Relaxed structures from a DFT study of an O vacancy holding one H in amorphous In-Zn oxide (In:Zn = 2:1)

They can include metastable forms and reference structures, such as a clean host or a free molecule. Learned potentials proposed many of the starting structures, and made any amorphous part.

A periodic cell (HIn48O95Zn24, charge +1), relaxed in HSE06:
168
Lattice="13.0828 0 0 0 13.0828 0 0 0 13.0828" pbc="T T T"
In 8.286 7.6 0.023
In 8.867 11.403 0.003
Zn 9.722 3.708 0.179
O 5.003 11.408 0.261
O 10.56 1.908 0.422
O 6.125 7.872 0.413
O 5.481 1.167 0.632
O 0.353 2.973 0.572
O 0.201 7.838 0.598
O 3.366 8.974 0.807
O 3.063 3.228 0.862
O 11.05 5 0.937
O 8.142 9.647 0.885
O 10.739 10.626 0.922
O 0.411 11.149 1.002
O 2.31 0.139 1.055
O 10.33 7.79 1.141
In 6.019 9.87 1.095
O 8.278 13.067 1.054
O 8.187 2.964 1.258
O 5.43 5.25 1.312
Zn 4.24 12.881 1.436
Zn 1.775 1.917 1.585
O 8.066 6.263 1.67
O 1.226 5.315 1.908
In 3.39 5.067 2.015
In 6.982 1.201 2.119
In 12.668 4.045 2.231
In 7.131 4.391 2.246
Zn 10.077 1.624 2.318
Zn 1.815 11.776 2.315
Zn 0.449 7.118 2.419
In 5.886 7.132 2.409
In 9.723 9.385 2.414
In 11.943 11.539 2.392
In 10.093 6.175 2.51
O 3.442 10.904 2.779
O 3.889 6.929 2.988
O 11.179 3.033 3.129
In 3.15 8.847 3.114
O 6.093 9.185 3.053
O 5.117 0.135 3.222
O 11.09 0.092 3.286
O 0.964 2.23 3.373
O 12.111 6.013 3.405
O 6.324 2.764 3.472
O 1.131 8.567 3.482
O 8.712 10.839 3.628
O 8.603 1.144 3.708
O 3.699 3.9 3.74
O 0.463 11.976 3.724
O 11.402 9.904 3.755
O 9.091 4.862 3.88
O 6.409 5.727 3.883
O 9.302 7.865 3.929
In 12.852 0.836 4.399
Zn 4.705 1.685 4.356
Zn 0.234 9.985 4.422
In 4.563 11.474 4.389
In 9.513 12.481 4.597
Zn 2.168 3.134 4.654
In 7.37 9.761 4.759
In 10.417 3.631 4.933
In 8.073 6.419 4.866
In 4.934 4.84 5.049
In 7.517 2.265 5.15
O 3.836 9.333 5.153
In 12.906 6.103 5.324
Zn 10.482 8.891 5.285
O 11.526 1.953 5.638
O 6.781 7.985 5.699
O 6.14 11.147 5.671
O 3.145 12.05 5.73
O 1.115 4.314 5.75
O 5.974 1.198 5.934
O 3.462 2.159 5.861
O 6.365 3.913 6.255
O 11.556 4.759 6.284
O 11.559 7.65 6.302
O 0.533 10.293 6.322
O 10.907 12.181 6.346
O 0.641 0.736 6.385
O 9.06 2.842 6.399
O 3.999 6.044 6.371
O 8.97 9.636 6.412
O 8.468 12.931 6.415
O 1.162 7.018 6.53
In 4.785 7.952 6.541
In 2.627 10.296 6.724
O 8.629 6.066 6.781
In 12.88 3.066 6.906
In 2.649 0.51 6.958
Zn 12.777 12.035 6.954
In 6.389 12.637 7.117
In 10.207 1.061 7.18
Zn 0.068 8.491 7.194
In 2.246 5.491 7.439
In 5.185 2.503 7.515
In 7.944 8.037 7.58
In 10.768 6.153 7.726
In 7.968 4.272 7.77
In 9.293 11.274 7.781
O 3.472 8.829 7.866
O 4.593 0.457 8.094
O 11.648 2.069 8.374
O 0.966 3.955 8.444
O 6.008 7.713 8.381
O 2.473 11.582 8.449
O 3.902 3.877 8.469
O 6.986 2.6 8.64
O 9.893 4.478 8.766
O 9.474 7.347 8.85
H 7.785 9.505 8.766
O 7.286 11.79 8.778
O 12.749 12.255 8.94
O 2.002 1.148 9.032
O 0.474 9.018 8.959
O 9.828 13.046 8.966
O 12.33 6.254 9.118
Zn 2.389 2.972 9.341
O 2.569 6.333 9.412
O 10.1 10.337 9.546
In 0.002 1.184 9.654
O 7.369 5.165 9.708
In 3.777 8.142 9.762
In 1.046 10.772 9.8
In 3.495 12.847 9.819
Zn 10.605 3.069 9.877
Zn 12.932 4.64 9.964
Zn 6.734 6.957 10.059
In 0.587 7.425 10.248
In 6.795 10.114 10.195
Zn 8.253 12.912 10.205
In 4.086 4.953 10.284
Zn 9.203 5.406 10.392
In 9.984 8.468 10.432
In 11.213 11.916 10.388
O 4.79 9.822 10.601
In 7.189 3.139 10.657
O 12.337 2.98 10.754
O 4.972 6.732 10.89
O 7.845 8.393 11.095
O 4.515 0.745 11.24
O 2.698 3.564 11.17
O 2.189 8.612 11.22
O 9.238 3.533 11.318
O 2.379 11.662 11.293
O 7.521 1.214 11.373
O 11.815 8.27 11.437
O 12.75 10.88 11.387
O 5.452 3.851 11.509
O 12.905 0.473 11.589
O 7.284 11.507 11.632
O 0.254 5.728 11.665
O 9.825 12.594 11.712
O 9.694 6.596 11.796
Zn 6.072 13.02 12.184
In 3.547 10.229 12.254
Zn 12.198 2.009 12.515
In 4.281 2.429 12.462
Zn 9.003 1.162 12.641
Zn 0.993 12.39 12.579
In 1.586 4.458 12.752
Zn 4.977 6.369 12.802
In 11.644 6.595 12.753
O 3.047 5.991 13.047
In 12.43 9.643 12.985
Zn 2.131 7.701 13.06

A periodic cell (HIn48O95Zn24, charge +1), relaxed in r2SCAN:
168
Lattice="13.0828 0 0 0 13.0828 0 0 0 13.0828" pbc="T T T"
In 12.466 9.623 0.022
In 8.291 7.635 0.064
Zn 9.706 3.696 0.196
O 4.974 11.427 0.252
O 10.53 1.888 0.414
O 6.093 7.82 0.362
O 0.308 7.687 0.505
O 5.468 1.202 0.632
O 0.324 2.925 0.558
O 3.372 8.948 0.805
O 3.039 3.242 0.867
O 11.027 4.986 0.936
O 8.051 9.644 0.937
O 10.59 10.746 0.879
O 0.476 11.36 0.886
O 2.368 0.231 1.02
O 8.192 13.075 1.012
In 5.925 9.83 1.097
O 8.159 2.96 1.241
O 10.301 7.812 1.157
O 5.428 5.204 1.328
Zn 4.252 12.906 1.431
Zn 1.771 1.946 1.616
O 8.032 6.275 1.711
O 1.218 5.289 1.88
H 12.382 9.469 1.914
In 3.377 5.055 2.015
In 6.966 1.201 2.138
In 12.654 4.02 2.227
Zn 10.089 1.563 2.305
In 7.146 4.373 2.301
In 11.978 11.478 2.323
Zn 1.811 11.86 2.267
Zn 0.407 7.113 2.359
In 5.84 7.096 2.379
In 9.725 9.453 2.418
In 10.071 6.187 2.509
O 3.413 10.929 2.698
O 3.829 6.926 2.995
In 3.027 8.854 3.002
O 11.13 3.022 3.093
O 5.995 9.136 3.079
O 5.113 0.131 3.225
O 11.115 0.055 3.243
O 0.936 2.235 3.384
O 12.084 6.007 3.382
O 6.329 2.749 3.545
O 1.05 8.472 3.564
O 8.595 10.869 3.585
O 8.631 1.108 3.692
O 3.683 3.832 3.72
O 0.486 11.934 3.714
O 9.056 4.86 3.873
O 6.348 5.72 3.913
O 9.196 7.935 3.984
O 11.245 10.063 3.966
In 4.524 11.443 4.346
In 12.845 0.781 4.389
Zn 4.688 1.645 4.382
Zn 0.149 9.964 4.409
In 9.561 12.409 4.568
Zn 2.158 3.101 4.659
In 7.356 9.69 4.723
In 10.411 3.628 4.913
In 8.027 6.402 4.873
O 3.661 9.364 5.028
In 4.949 4.684 5.063
In 7.546 2.132 5.2
In 12.95 6.134 5.282
Zn 10.462 8.889 5.332
O 11.522 1.94 5.61
O 6.076 11.037 5.65
O 1.144 4.331 5.738
O 3.155 12.029 5.75
O 6.705 7.944 5.792
O 3.463 2.161 5.892
O 5.94 1.128 5.958
O 11.577 4.765 6.25
In 4.613 7.926 6.167
O 6.395 3.848 6.296
O 11.575 7.648 6.296
O 0.503 10.284 6.316
O 0.633 0.727 6.397
O 9.071 2.853 6.417
O 4.055 5.968 6.388
O 10.906 12.19 6.363
O 8.44 12.949 6.372
O 1.226 7.041 6.506
O 8.933 9.639 6.45
O 8.637 6.075 6.791
In 2.593 10.273 6.755
In 12.892 3.055 6.871
In 2.65 0.485 6.981
Zn 12.778 12.014 6.956
In 6.371 12.511 7.094
In 10.193 1.084 7.174
Zn 0.072 8.476 7.186
In 2.247 5.461 7.44
In 5.206 2.444 7.567
In 8.043 8.047 7.556
In 10.794 6.143 7.717
In 7.975 4.263 7.784
O 3.691 8.815 7.772
In 9.352 11.309 7.767
O 4.633 0.374 8.123
O 11.636 2.099 8.358
O 0.994 3.901 8.439
O 3.919 3.866 8.483
O 2.442 11.533 8.465
O 7.001 2.607 8.695
O 7.334 11.549 8.702
O 9.897 4.496 8.784
O 9.552 7.419 8.846
O 6.483 8.427 8.819
O 0.643 8.979 8.909
O 12.706 12.238 8.932
O 9.774 0.009 8.966
O 2.026 1.101 9.038
O 12.398 6.232 9.052
Zn 2.426 2.92 9.347
O 2.571 6.366 9.399
O 10.064 10.354 9.538
In 0 1.183 9.608
O 7.365 5.25 9.701
In 3.733 8.227 9.746
In 0.985 10.768 9.841
In 3.532 12.762 9.838
Zn 10.596 3.061 9.886
Zn 12.933 4.606 9.926
Zn 6.847 7.044 10.178
In 6.704 10.075 10.176
Zn 8.228 12.883 10.214
In 4.054 5.003 10.29
In 0.58 7.417 10.267
Zn 9.218 5.418 10.406
In 11.193 11.946 10.45
In 10.04 8.503 10.488
O 4.646 9.982 10.572
In 7.17 3.183 10.705
O 12.334 2.964 10.75
O 5.003 6.808 10.812
O 4.516 0.783 11.217
O 2.706 3.539 11.16
O 7.945 8.526 11.169
O 2.181 8.64 11.236
O 9.234 3.55 11.323
O 2.311 11.724 11.304
O 7.478 1.23 11.359
O 11.874 8.221 11.444
O 12.651 10.767 11.382
O 12.8 0.43 11.531
O 5.449 3.971 11.58
O 0.25 5.659 11.609
O 7.216 11.54 11.559
O 9.734 12.626 11.685
O 9.689 6.594 11.81
Zn 6.047 13.045 12.187
In 3.457 10.282 12.287
Zn 12.153 1.985 12.497
In 4.268 2.454 12.463
Zn 8.953 1.173 12.638
Zn 1.03 12.571 12.574
In 1.566 4.431 12.743
Zn 5.062 6.226 12.731
In 11.664 6.549 12.739
O 3.109 5.931 12.959
Zn 2.201 7.625 13.005
In 8.769 11.391 13.059

A periodic cell (HIn48O95Zn24, charge +1), relaxed in HSE06:
168
Lattice="13.0828 0 0 0 13.0828 0 0 0 13.0828" pbc="T T T"
In 12.445 9.646 0.033
In 8.291 7.637 0.078
Zn 9.687 3.699 0.196
O 4.985 11.4 0.276
O 10.527 1.898 0.409
O 6.088 7.87 0.397
O 0.244 7.691 0.507
O 5.471 1.205 0.629
O 0.328 2.955 0.552
O 3.27 8.968 0.797
O 3.049 3.262 0.851
O 11.014 4.999 0.94
O 8.082 9.654 0.932
O 10.58 10.767 0.903
O 0.448 11.381 0.896
O 2.377 0.237 1.036
O 8.169 13.078 0.981
In 5.994 9.867 1.127
O 8.137 2.986 1.247
O 10.275 7.807 1.176
O 5.409 5.25 1.317
Zn 4.264 12.904 1.434
Zn 1.778 1.966 1.608
O 8.02 6.274 1.711
O 1.207 5.296 1.89
H 12.351 9.474 1.908
In 3.364 5.09 2.012
In 6.98 1.221 2.115
In 12.643 4.043 2.206
Zn 10.12 1.572 2.314
In 7.098 4.391 2.269
In 11.975 11.482 2.34
Zn 1.804 11.863 2.264
Zn 0.382 7.127 2.366
In 5.842 7.119 2.395
In 9.743 9.454 2.428
In 10.059 6.183 2.514
O 3.4 10.925 2.727
O 3.839 6.963 2.976
In 3.016 8.866 3
O 11.151 3.038 3.102
O 6.033 9.151 3.084
O 5.131 0.104 3.228
O 11.118 0.055 3.264
O 0.95 2.216 3.384
O 12.075 6.012 3.396
O 6.323 2.747 3.527
O 1.054 8.489 3.548
O 8.621 10.855 3.612
O 8.624 1.111 3.684
O 3.67 3.912 3.724
O 0.478 11.943 3.716
O 9.082 4.876 3.894
O 6.356 5.724 3.908
O 9.188 7.933 3.987
O 11.26 10.044 3.965
In 12.859 0.787 4.394
Zn 4.722 1.602 4.396
Zn 0.163 9.974 4.416
In 4.522 11.43 4.353
Zn 2.166 3.117 4.642
In 9.553 12.42 4.568
In 7.365 9.694 4.739
In 10.424 3.63 4.917
In 8.029 6.404 4.869
O 3.667 9.359 5.043
In 4.954 4.701 5.066
In 7.547 2.162 5.172
In 12.927 6.116 5.293
Zn 10.459 8.877 5.33
O 11.543 1.949 5.614
O 6.085 11.048 5.641
O 1.13 4.318 5.742
O 6.701 7.949 5.793
O 3.203 12.024 5.792
O 3.48 2.145 5.851
O 5.984 1.134 5.975
In 4.616 7.933 6.183
O 6.395 3.85 6.282
O 11.569 4.762 6.265
O 11.568 7.635 6.306
O 0.539 10.28 6.324
O 0.651 0.703 6.385
O 9.076 2.835 6.393
O 4.052 5.98 6.38
O 10.913 12.191 6.361
O 8.455 12.913 6.376
O 1.205 7.019 6.496
O 8.932 9.629 6.461
O 8.622 6.075 6.786
In 2.618 10.282 6.778
In 12.887 3.067 6.88
In 2.662 0.507 6.96
Zn 12.789 12.008 6.961
In 6.378 12.505 7.09
In 10.207 1.068 7.161
Zn 0.082 8.474 7.178
In 2.244 5.473 7.427
In 8.05 8.039 7.548
In 5.237 2.435 7.566
In 10.797 6.145 7.73
In 7.985 4.265 7.773
O 3.69 8.807 7.787
In 9.346 11.306 7.757
O 4.629 0.386 8.118
O 11.648 2.078 8.347
O 1 3.914 8.426
O 3.949 3.824 8.479
O 2.454 11.513 8.5
O 7.028 2.612 8.673
O 7.322 11.543 8.7
O 9.894 4.496 8.775
O 9.548 7.411 8.843
O 6.519 8.43 8.819
O 0.592 8.985 8.922
O 12.715 12.226 8.948
O 9.784 13.073 8.947
O 2.01 1.111 9.019
O 12.387 6.228 9.07
Zn 2.425 2.932 9.338
O 2.616 6.325 9.37
O 10.048 10.339 9.526
In 13.075 1.168 9.612
O 7.362 5.242 9.684
In 3.704 8.185 9.754
In 3.498 12.795 9.831
Zn 10.6 3.064 9.868
Zn 12.969 4.61 9.937
In 0.995 10.753 9.857
Zn 6.835 7.036 10.169
In 6.7 10.059 10.183
Zn 8.235 12.85 10.201
In 4.094 4.969 10.265
In 0.514 7.443 10.281
Zn 9.2 5.404 10.41
In 11.192 11.907 10.426
In 10.008 8.495 10.482
O 4.667 9.879 10.616
O 12.331 2.96 10.729
In 7.183 3.156 10.68
O 4.999 6.776 10.816
O 4.489 0.756 11.236
O 2.707 3.561 11.153
O 7.942 8.513 11.185
O 2.145 8.605 11.204
O 7.494 1.21 11.331
O 9.224 3.537 11.314
O 2.333 11.692 11.311
O 12.651 10.761 11.384
O 12.838 0.444 11.535
O 5.454 3.893 11.525
O 11.823 8.234 11.453
O 0.242 5.676 11.622
O 7.222 11.518 11.56
O 9.753 12.599 11.669
O 9.671 6.581 11.822
Zn 6.063 13.051 12.181
In 3.486 10.263 12.294
Zn 12.166 1.995 12.491
In 4.266 2.446 12.458
Zn 8.974 1.154 12.613
Zn 1.05 12.558 12.575
In 1.577 4.447 12.737
In 11.639 6.56 12.744
Zn 4.996 6.345 12.756
O 3.074 5.963 12.992
Zn 2.13 7.642 12.999
In 8.782 11.399 13.057
